Relaxed surfaces of SbZr3In2Pd2Co2 (I-4m2)

Miller indices refer to the conventional cell with roughly a = 4.5 Å, c = 19.1 Å. A slab's termination, or an adsorbate's site, needn't be the most stable one. Unless it was free, the lattice is the bulk crystal's, which may come from another functional.

A (001) slab (8 Co, 8 In, 8 Pd, 4 Sb and 12 Zr atoms, net moment 11.9 μB), relaxed in r2SCAN+rVV10 with the first 24 atoms held:
40
Lattice="4.47 0 0 0 8.94 0 0 0 34.0666" pbc="T T F"
Zr 0 0 12.248
In 2.235 2.235 12.228
Zr 0 4.47 12.248
In 2.235 6.705 12.228
Co 2.235 0 13.796
Co 0 2.235 13.796
Co 2.235 4.47 13.796
Co 0 6.705 13.796
Zr 2.235 2.235 15.344
Zr 2.235 6.705 15.344
In 0 0 15.364
In 0 4.47 15.364
Pd 2.235 0 17.033
Pd 2.235 4.47 17.033
Zr 0 0 18.563
Sb 2.235 2.235 18.563
Zr 0 4.47 18.563
Sb 2.235 6.705 18.563
Pd 0 2.235 20.092
Pd 0 6.705 20.092
In 0 0 21.762
Zr 2.235 2.235 21.782
In 0 4.47 21.762
Zr 2.235 6.705 21.782
Pd 0 6.705 7.748
Sb 0 0.155 8.896
Sb 0 4.314 8.896
Zr 2.235 2.235 9.091
Zr 2.235 6.705 9.179
Pd 2.235 0.008 10.582
Pd 2.235 4.462 10.582
Co 0 2.235 23.349
Co 2.235 0.002 23.361
Co 2.235 4.468 23.361
Co 0 6.705 23.383
Zr 0 0.052 24.852
In 2.235 2.235 24.915
Zr 0 4.418 24.852
In 2.235 6.705 24.924
Pd 0 6.705 26.38

A (001) slab (4 Co, 4 In, 4 Pd, 2 Sb and 6 Zr atoms, net moment 6 μB), relaxed in r2SCAN+rVV10 with the first 10 atoms held:
20
Lattice="4.47 0 0 0 4.47 0 0 0 32.3971" pbc="T T F"
Pd 2.235 0 12.305
Sb 0 0 13.834
Zr 2.235 2.235 13.834
Pd 0 2.235 15.364
In 2.235 2.235 17.033
Zr 0 0 17.053
Co 2.235 0 18.601
Co 0 2.235 18.601
Zr 2.235 2.235 20.149
In 0 0 20.169
In 0 0 7.49
Zr 2.235 2.235 7.58
Co 2.235 0 9.03
Co 0 2.235 9.052
Zr 0 0 10.638
In 2.235 2.235 10.651
Pd 0 2.235 21.828
Zr 0 0 23.293
Sb 2.235 2.235 23.449
Pd 2.235 0 24.787

A (101) slab (6 Co, 6 In, 6 Pd, 3 Sb and 9 Zr atoms, net moment 6.9 μB), relaxed in r2SCAN+rVV10 with the first 10 atoms held:
30
Lattice="4.47 0 0 -2.235 9.7918 0 0 0 27.3212" pbc="T T F"
Sb 2.235 8.772 11.852
Pd 2.235 0.469 12.201
Zr 0 2.114 12.587
Co 2.235 3.621 12.94
In 0 5.147 13.298
Pd 2.235 6.772 13.679
Zr 0 8.261 14.028
In 2.235 1.584 14.758
Co 0 3.11 15.116
Zr 2.235 4.617 15.469
Sb 0 0.16 7.563
Pd 2.235 1.675 7.957
Zr 0 3.177 8.441
Co 2.235 4.69 8.744
In 0 6.197 8.887
Pd 2.235 7.752 9.279
Zr 0 9.323 9.576
In 2.235 2.614 10.477
Co 0 4.131 10.8
Zr 2.235 5.656 11.121
Sb 2.235 7.717 16.24
Pd 0 9.225 16.581
Zr 0 1.083 16.87
Co 2.235 2.568 17.306
In 0 4.158 17.6
Pd 2.235 5.755 18.137
Zr 0 7.213 18.402
In 2.235 0.504 19.207
Co 0 2.065 19.266
Zr 2.235 3.521 19.65

A (116) slab (10 Co, 10 In, 10 Pd, 5 Sb and 15 Zr atoms, net moment 9.1 μB), relaxed in r2SCAN+rVV10:
50
Lattice="6.3215 0 0 0 13.4461 0 0 0 24.0479" pbc="T T F"
Sb 0.132 0.04 7.334
In 6.289 8.843 7.419
Zr 3.204 0.058 7.622
Pd 4.735 2.242 7.564
In 6.307 4.566 7.555
Zr 3.267 8.753 7.623
Pd 4.773 11.211 7.558
Zr 3.115 4.558 7.678
Co 4.734 6.713 7.815
Co 1.526 6.76 7.792
Zr 6.309 11.255 9.646
Sb 3.143 11.21 9.691
Pd 1.586 13.44 9.726
In 3.149 2.285 9.802
Zr 6.32 2.292 9.776
Co 1.58 4.493 9.804
Co 4.716 4.486 9.783
Pd 1.594 9.006 9.774
In 3.133 6.704 9.927
Zr 6.279 6.709 9.868
Pd 4.731 11.184 11.856
In 6.309 0.049 12.011
Zr 3.161 0.06 12.011
Co 1.553 2.265 12.024
Co 4.729 2.265 12.024
Zr 3.161 4.47 12.037
In 6.309 4.481 12.037
Sb 0.016 8.988 12.024
Zr 3.156 8.988 12.024
Pd 4.731 6.792 12.192
In 3.133 11.272 14.12
Co 1.58 0.037 14.244
In 3.149 2.245 14.245
Zr 6.279 11.268 14.18
Co 4.716 0.044 14.265
Zr 6.32 2.238 14.272
Pd 1.586 4.536 14.322
Pd 1.594 8.971 14.274
Zr 6.309 6.722 14.402
Sb 3.143 6.767 14.357
Co 4.734 11.263 16.233
Co 1.526 11.216 16.256
Zr 3.204 4.472 16.426
Zr 3.267 9.223 16.425
Zr 3.115 13.418 16.37
Pd 4.735 2.288 16.484
Pd 4.773 6.766 16.49
In 6.307 13.41 16.493
In 6.289 9.133 16.628
Sb 0.132 4.49 16.714

A (100) slab (10 Co, 10 In, 10 Pd, 5 Sb and 15 Zr atoms, net moment 13.8 μB), relaxed in r2SCAN+rVV10:
50
Lattice="4.47 0 0 0 19.0666 0 0 0 23.94" pbc="T T F"
In 0 6.282 7.421
In 0 12.761 7.398
Sb 0 18.996 7.367
Pd 2.235 1.612 7.549
Pd 2.235 7.93 7.526
Zr 0 9.477 7.523
Zr 0 15.856 7.558
Zr 0 3.19 7.732
Co 2.235 4.765 7.651
Co 2.235 14.305 7.684
Zr 2.235 0.028 9.635
Zr 2.235 6.324 9.74
Sb 2.235 9.528 9.689
Pd 0 11.077 9.691
Co 0 14.337 9.702
Pd 0 17.52 9.721
In 2.235 3.206 9.812
Co 0 4.748 9.766
Zr 2.235 12.763 9.778
In 2.235 15.908 9.786
Pd 2.235 1.506 11.97
Zr 0 3.196 11.97
Co 2.235 4.818 11.97
In 0 6.359 11.97
Pd 2.235 8.045 11.97
Zr 0 9.57 11.97
In 0 12.741 11.97
Co 2.235 14.3 11.97
Zr 0 15.857 11.97
Sb 0 19.052 11.97
In 2.235 3.206 14.128
Co 0 4.748 14.174
Zr 2.235 6.324 14.2
Pd 0 11.077 14.249
Zr 2.235 12.763 14.162
Co 0 14.337 14.238
In 2.235 15.908 14.154
Pd 0 17.52 14.219
Zr 2.235 0.028 14.305
Sb 2.235 9.528 14.251
Zr 0 3.19 16.208
Co 2.235 4.765 16.289
Co 2.235 14.305 16.256
Pd 2.235 1.612 16.391
Pd 2.235 7.93 16.414
Zr 0 9.477 16.417
Zr 0 15.856 16.382
In 0 6.282 16.519
In 0 12.761 16.542
Sb 0 18.996 16.572
